Relaxed surfaces of SbScTe3 (Fddd)

Miller indices refer to the conventional cell with roughly a = 8.4 Å, b = 11.9 Å, c = 25.5 Å. A slab's termination, or an adsorbate's site, needn't be the most stable one. Unless it was free, the lattice is the bulk crystal's, which may come from another functional.

A (001) slab (4 Sb, 4 Sc and 12 Te atoms), relaxed in r2SCAN:
20
Lattice="7.3499 0 0 -2.5479 6.8942 0 0 0 25.5492" pbc="T T F"
Te 5.474 0.025 7.53
Te 0.602 3.422 7.53
Sb -1.911 5.171 7.656
Sc -0.637 1.724 9.429
Te 1.835 0.022 9.538
Te 4.241 3.425 9.538
Sc 1.764 5.171 9.498
Te 5.48 0.012 11.6
Te 0.596 3.435 11.6
Sb -1.911 5.171 11.743
Sb 1.764 5.171 13.806
Te 1.805 0.012 13.949
Te 4.271 3.435 13.949
Te 5.51 0.022 16.011
Te 0.566 3.425 16.011
Sc 3.038 1.724 16.121
Sc -1.911 5.171 16.051
Sb 1.764 5.171 17.893
Te 1.799 0.025 18.019
Te 4.277 3.422 18.019

A (010) slab (8 Sb, 8 Sc and 24 Te atoms), relaxed in r2SCAN:
40
Lattice="8.4017 0 0 -4.2009 13.0425 0 0 0 24.0244" pbc="T T F"
Te 3.081 1.297 7.178
Te 3.221 5.224 7.178
Te 7.388 1.325 7.448
Te -1.087 5.196 7.448
Te -1.02 9.769 7.423
Te 3.121 9.795 7.423
Sb 5.132 7.714 7.613
Sb -3.032 11.85 7.613
Sc 5.119 3.229 7.736
Sc 1.182 3.293 7.736
Sc -0.988 9.752 10.268
Sc 3.089 9.811 10.268
Sb 7.279 1.232 10.436
Sb -0.978 5.289 10.436
Te 1.039 7.714 10.445
Te 5.239 7.725 10.439
Te -3.139 11.839 10.439
Te 1.062 11.85 10.445
Te 1.104 3.247 10.624
Te 5.198 3.274 10.624
Te -1.104 9.795 13.401
Te 3.204 9.768 13.401
Te 3.139 1.204 13.585
Te 7.34 1.192 13.579
Te -1.039 5.329 13.579
Te 3.163 5.317 13.585
Sb 0.978 7.753 13.588
Sb 1.122 11.811 13.588
Sc 5.313 3.231 13.756
Sc 0.988 3.29 13.756
Sc -1.182 9.75 16.289
Sc 3.282 9.814 16.289
Sb 3.032 1.192 16.412
Sb 3.27 5.329 16.412
Te 5.281 3.248 16.601
Te 1.02 3.274 16.601
Te 1.087 7.846 16.576
Te 1.013 11.718 16.576
Te 5.181 7.819 16.847
Te -3.081 11.745 16.847

A (011) slab (8 Sb, 8 Sc and 24 Te atoms), relaxed in r2SCAN with the first 16 atoms held:
40
Lattice="8.4017 0 0 0 14.3694 0 0 0 27.5809" pbc="T T F"
Te 3.133 2.923 11.872
Te 7.369 2.891 11.942
Te 1.068 10.108 11.872
Te 5.233 10.075 11.942
Sb 1.05 5.107 12.924
Sb 3.151 12.291 12.924
Te 3.171 6.98 13.79
Te 7.331 6.98 13.79
Te 1.03 14.165 13.79
Te 5.272 14.165 13.79
Sb 3.151 1.669 14.657
Sb 1.05 8.853 14.657
Te 5.233 3.885 15.639
Te 7.369 11.07 15.639
Te 1.068 3.852 15.709
Te 3.133 11.037 15.709
Sb 7.298 0.668 7.805
Te 1.018 2.434 8.324
Te 5.157 2.424 8.403
Sb 7.226 4.346 9.504
Te 5.312 6.691 9.857
Te 0.991 6.525 10.17
Te 3.142 13.557 10.157
Te 7.334 13.556 10.182
Sc 5.162 1.017 10.94
Sc 1.1 1.075 10.871
Sc 3.252 8.224 11.247
Sc 7.252 8.243 11.227
Sc 0.949 12.921 16.334
Sc 5.351 12.902 16.354
Sc 7.441 5.758 16.641
Sc 3.101 5.7 16.71
Te 3.21 0.251 17.411
Te 1.058 7.588 17.424
Te 5.268 7.589 17.399
Te 7.29 0.085 17.724
Sb 5.376 2.429 18.077
Te 7.446 4.351 19.178
Te 3.183 4.342 19.257
Sb 5.305 6.108 19.776

A (131) slab (12 Sb, 12 Sc and 36 Te atoms), relaxed in r2SCAN:
60
Lattice="13.7023 0 0 3.8637 13.4265 0 0 0 26.0691" pbc="T T F"
Te 11.976 2.62 7.435
Te 2.671 1.676 7.993
Te 6.501 7.514 8.155
Te 7.327 0.209 8.468
Sc 9.869 1.196 8.73
Sb 13.63 0.544 8.784
Te 10.798 6.658 8.857
Te 15.009 12.263 9.301
Sb 7.723 12.841 9.349
Te 1.647 5.425 9.401
Sc 4.342 6.31 9.434
Sb 8.086 5.658 9.524
Sb 12.003 4.285 10
Te 5.37 11.392 9.982
Sc 12.303 11.63 10.052
Te 5.475 3.96 10.314
Te 9.757 10.272 10.35
Sc 2.707 2.941 10.527
Te 9.723 2.918 10.98
Te 13.52 9.095 11.065
Te 13.858 1.744 11.335
Sc 10.932 7.847 11.493
Te 4.114 7.94 11.76
Te 4.058 0.631 11.893
Te 8.281 6.663 12.206
Sb 15.127 6.71 12.213
Sc 5.331 12.726 12.486
Te 12.3 12.879 12.66
Te 12.226 5.596 12.79
Sb 5.272 5.533 13.04
Sb 9.718 11.585 13.029
Te 16.467 11.522 13.279
Te 2.69 4.24 13.409
Sc 9.66 4.392 13.583
Sb 13.565 10.408 13.856
Te 6.709 10.455 13.863
Te 7.069 3.06 14.176
Te 10.876 9.178 14.309
Sc 4.058 9.272 14.576
Te 10.971 1.947 14.734
Te 15.172 8.024 15.004
Te 1.403 0.774 15.089
Sc 8.42 0.751 15.542
Te 5.233 6.846 15.719
Te 9.515 13.158 15.755
Sc 2.688 5.488 16.017
Te 9.62 5.726 16.088
Sb 16.69 12.833 16.069
Sb 6.904 11.46 16.545
Sc 10.648 10.808 16.635
Sb 7.267 4.278 16.72
Te 13.343 11.693 16.668
Te 13.684 4.855 16.768
Te 4.192 10.46 17.213
Sc 1.257 2.495 17.339
Sb 11.199 3.147 17.285
Te 3.8 3.482 17.601
Te 8.49 9.604 17.914
Te 8.455 2.015 18.076
Te 12.853 1.072 18.635
